Relaxed structures: GaAs/GaAs0.625P0.125Sb0.25 on GaAs(001)

Each layer is strained to the substrate's lattice, and an alloy is one quasirandom cell.

Bulk GaAs0.625P0.125Sb0.25, strained in its (001) plane (10 As, 16 Ga, 2 P and 4 Sb atoms), relaxed in r2SCAN+rVV10:
32
Lattice="7.9917 0 0 0 7.9917 0 0 0 11.6269" pbc="T T T"
Ga 0.102 4.046 0.63
Ga 3.882 3.899 0.747
Ga 0.041 7.955 0.703
Ga 3.98 0.075 0.823
As 1.98 0.009 2.197
As 6.025 0.011 2.199
As 1.964 3.988 2.193
Sb 6.014 3.991 2.181
Ga 1.973 1.997 3.603
Ga 1.994 5.996 3.589
Ga 6.013 1.927 3.727
Ga 5.987 6.07 3.714
As 0.051 1.994 5.074
As 3.941 1.994 5.076
As 0.047 5.998 5.07
As 3.936 6.002 5.073
Ga 0.098 0.012 6.46
Ga 0.119 3.982 6.488
Ga 3.858 4.007 6.518
Ga 3.885 7.986 6.496
As 1.968 0.006 7.976
Sb 6.01 0.007 7.987
P 1.967 3.988 7.967
Sb 6.006 3.99 7.99
Ga 1.893 5.96 9.337
Ga 1.982 2.027 9.376
Ga 5.987 1.999 9.614
Ga 6.163 5.994 9.58
As 0.055 1.994 10.912
As 3.925 1.976 10.914
P 0.094 6.006 10.909
Sb 3.961 5.998 10.907

A superlattice of the two layers (41 As, 48 Ga, 2 P and 5 Sb atoms), relaxed in r2SCAN:
96
Lattice="7.9917 0 0 0 7.9917 0 0 0 34.3934" pbc="T T T"
Ga 3.978 0.007 0.693
Ga 4.003 3.992 0.653
Ga 7.986 4.006 0.683
Ga 0.02 7.98 0.726
As 2.006 3.999 2.085
As 5.987 3.999 2.094
As 2.007 7.99 2.134
As 5.987 7.99 2.102
Ga 2 2.009 3.521
Ga 5.992 2 3.512
Ga 2.005 5.984 3.526
Ga 5.987 5.993 3.517
As 3.998 2.002 4.935
As 7.99 2.002 4.93
As 3.998 5.99 4.943
As 7.99 5.991 4.93
Ga -0.001 0 6.345
Ga 7.989 3.997 6.349
Ga 3.995 0.002 6.351
Ga 3.997 3.994 6.355
As 1.996 0.001 7.765
As 5.995 0.001 7.766
As 1.996 3.996 7.764
As 5.995 3.996 7.764
Ga 1.996 2 9.18
Ga 5.994 2.002 9.179
Ga 1.997 5.993 9.18
Ga 5.993 5.991 9.178
As 3.997 2.004 10.593
As 7.989 2.004 10.596
As 3.996 5.989 10.595
As 7.989 5.989 10.594
Ga 4.002 0.002 11.998
Ga 7.983 -0.001 11.998
Ga 0.002 3.997 12.022
Ga 3.992 3.996 12.022
As 1.996 0.002 13.391
As 5.993 0.001 13.426
As 1.996 3.997 13.448
As 5.994 3.996 13.437
Ga 1.994 1.969 14.833
Ga 1.997 6.026 14.832
Ga 5.994 5.997 14.848
Ga 5.993 1.995 14.85
As 0.006 1.974 16.261
As 3.985 1.972 16.255
As 0.008 6.02 16.26
As 3.987 6.019 16.252
Ga 0.071 3.997 17.627
Ga 3.916 3.999 17.615
Ga 7.977 0.001 17.73
Ga 4.007 7.988 17.718
As 2 3.998 19.1
As 2.002 7.99 19.116
Sb 5.983 3.999 19.154
As 5.985 7.991 19.195
Ga 2.013 1.998 20.519
Ga 1.996 5.994 20.528
Ga 5.977 1.93 20.691
Ga 5.988 6.063 20.699
As 0.062 1.996 21.984
As 0.058 5.994 22.027
As 3.927 5.997 22.036
As 3.931 1.995 22.054
Ga 0.101 0.023 23.4
Ga 0.123 3.97 23.432
Ga 3.854 4.008 23.487
Ga 3.882 7.98 23.459
As 1.963 0.006 24.932
Sb 6.016 0.01 24.943
P 1.962 3.985 24.924
Sb 6.012 3.985 24.947
Ga 1.984 2.027 26.33
Ga 1.89 5.957 26.291
Ga 6.165 5.993 26.538
Ga 5.991 1.999 26.583
As 0.067 1.994 27.874
As 3.92 1.98 27.877
P 0.1 6.002 27.867
Sb 3.955 5.993 27.868
Ga 0.113 4.045 29.223
Ga 0.056 7.951 29.284
Ga 3.963 0.076 29.408
Ga 3.874 3.897 29.351
As 6.03 0.013 30.74
As 1.974 0.01 30.813
As 1.959 3.986 30.817
Sb 6.022 3.99 30.76
Ga 1.957 1.993 32.241
Ga 1.997 5.999 32.222
Ga 6.037 1.907 32.277
Ga 5.994 6.092 32.259
As 3.99 1.978 33.634
As 0.01 1.975 33.711
As 0.008 6.016 33.664
As 3.988 6.017 33.655
